Relaxed structures from a DFT study of the etch step XeF2(g) → 2 F (each on 1 Si) + Xe (near the surface, with no covalent bond to it) (XeF2 breaking its Xe-F bond) on bare Si(100), with buckled dimers (p(2×2))

They can include metastable forms, forms that only their symmetry keeps from distorting, and reference structures, such as a clean host or a free molecule. Many lattices were held, and may come from another functional. Learned potentials proposed many of the starting structures, and made any amorphous part.

A slab (2 F, 16 H, 56 Si and 1 Xe atoms), relaxed in r2SCAN+rVV10 with the first 32 atoms held:
75
Lattice="10.8715 0 0 0 10.8715 0 0 0 27.5" pbc="T T F"
H 0.814 0.797 6.007
H 6.227 0.815 6
H 1.92 1.904 6.007
H 7.338 1.927 6
H 3.515 3.532 6.007
H 8.969 3.509 6
H 4.622 4.638 6.007
H 10.08 4.62 6
H 6.25 6.233 6.007
H 0.791 6.251 6
H 7.356 7.339 6.007
H 1.903 7.362 6
H 3.533 8.945 6
H 8.951 8.968 6.007
H 4.644 10.056 6
H 10.057 10.074 6.007
Si 0 0 6.928
Si 5.436 0 6.928
Si 2.718 2.718 6.928
Si 8.154 2.718 6.928
Si 0 5.436 6.928
Si 5.436 5.436 6.928
Si 2.718 8.154 6.928
Si 8.154 8.154 6.928
Si 4.077 1.359 8.287
Si 9.513 1.359 8.287
Si 1.359 4.077 8.287
Si 6.795 4.077 8.287
Si 4.077 6.795 8.287
Si 9.513 6.795 8.287
Si 1.359 9.513 8.287
Si 6.795 9.513 8.287
Si 8.139 0.017 9.643
Si 5.476 2.678 9.641
Si 10.83 2.75 9.64
Si 2.713 5.442 9.644
Si 8.167 5.426 9.638
Si 0.044 8.115 9.639
Si 5.398 8.197 9.636
Si 2.716 10.862 9.653
Si 1.321 1.376 10.932
Si 4.086 4.044 10.912
Si 6.772 6.807 10.899
Si 9.539 9.509 10.895
Si 6.809 1.345 11.097
Si 9.496 4.091 11.076
Si 1.386 6.782 11.084
Si 4.068 9.534 11.082
Si 2.726 2.698 12.241
Si 5.435 5.433 12.231
Si 8.154 8.169 12.197
Si 10.85 10.85 12.274
Si 5.41 0.024 12.499
Si 8.147 2.74 12.491
Si 0.028 5.407 12.465
Si 2.746 8.145 12.484
Si 9.475 6.856 13.677
Si 6.786 9.383 13.709
Si 1.351 9.604 13.721
Si 9.663 1.443 13.785
Si 4.017 1.482 13.767
Si 1.381 3.938 13.755
Si 6.636 4.065 13.766
Si 4.237 6.796 13.759
Si 3.437 4.729 14.485
Si 7.416 6.13 14.49
Si 8.737 10.347 14.512
Si 10.387 8.676 14.837
Si 2.187 0.566 14.951
Si 0.484 2.288 15.194
Si 4.983 3.137 15.188
Si 5.89 7.741 15.19
F 2.619 0.052 16.417
Xe 0.052 7.972 17.33
F 0.564 7.263 19.31

A slab (2 F, 16 H, 56 Si and 1 Xe atoms), relaxed in r2SCAN+rVV10 with the first 32 atoms held:
75
Lattice="10.8715 0 0 0 10.8715 0 0 0 27.5" pbc="T T F"
H 0.814 0.797 6.007
H 6.227 0.815 6
H 1.92 1.904 6.007
H 7.338 1.927 6
H 3.515 3.532 6.007
H 8.969 3.509 6
H 4.622 4.638 6.007
H 10.08 4.62 6
H 6.25 6.233 6.007
H 0.791 6.251 6
H 7.356 7.339 6.007
H 1.903 7.362 6
H 3.533 8.945 6
H 8.951 8.968 6.007
H 4.644 10.056 6
H 10.057 10.074 6.007
Si 0 0 6.928
Si 5.436 0 6.928
Si 2.718 2.718 6.928
Si 8.154 2.718 6.928
Si 0 5.436 6.928
Si 5.436 5.436 6.928
Si 2.718 8.154 6.928
Si 8.154 8.154 6.928
Si 4.077 1.359 8.287
Si 9.513 1.359 8.287
Si 1.359 4.077 8.287
Si 6.795 4.077 8.287
Si 4.077 6.795 8.287
Si 9.513 6.795 8.287
Si 1.359 9.513 8.287
Si 6.795 9.513 8.287
Si 8.139 0.019 9.644
Si 5.473 2.676 9.638
Si 10.836 2.745 9.643
Si 2.709 5.445 9.643
Si 8.166 5.425 9.64
Si 0.033 8.128 9.643
Si 5.402 8.192 9.643
Si 2.732 10.855 9.644
Si 1.343 1.363 10.916
Si 4.093 4.053 10.907
Si 6.789 6.815 10.911
Si 9.533 9.52 10.915
Si 6.798 1.341 11.09
Si 9.49 4.081 11.076
Si 1.376 6.789 11.075
Si 4.069 9.529 11.09
Si 2.735 2.688 12.227
Si 5.441 5.435 12.229
Si 8.142 8.194 12.226
Si 0.002 0.007 12.263
Si 5.426 0.008 12.506
Si 8.128 2.736 12.487
Si 10.866 5.437 12.452
Si 2.725 8.145 12.485
Si 9.558 1.319 13.736
Si 1.401 3.995 13.699
Si 4.223 6.789 13.741
Si 9.457 6.877 13.703
Si 6.809 9.394 13.745
Si 1.301 9.572 13.738
Si 4.045 1.49 13.757
Si 6.621 4.058 13.774
Si 3.453 4.735 14.516
Si 7.388 6.132 14.474
Si 2.245 0.508 14.913
Si 0.529 2.188 14.889
Si 10.327 8.699 14.914
Si 8.626 10.367 14.851
Si 4.994 3.119 15.228
Si 5.861 7.734 15.169
F 2.62 0.104 16.427
F 10.698 8.274 16.426
Xe 2.315 6.04 17.446
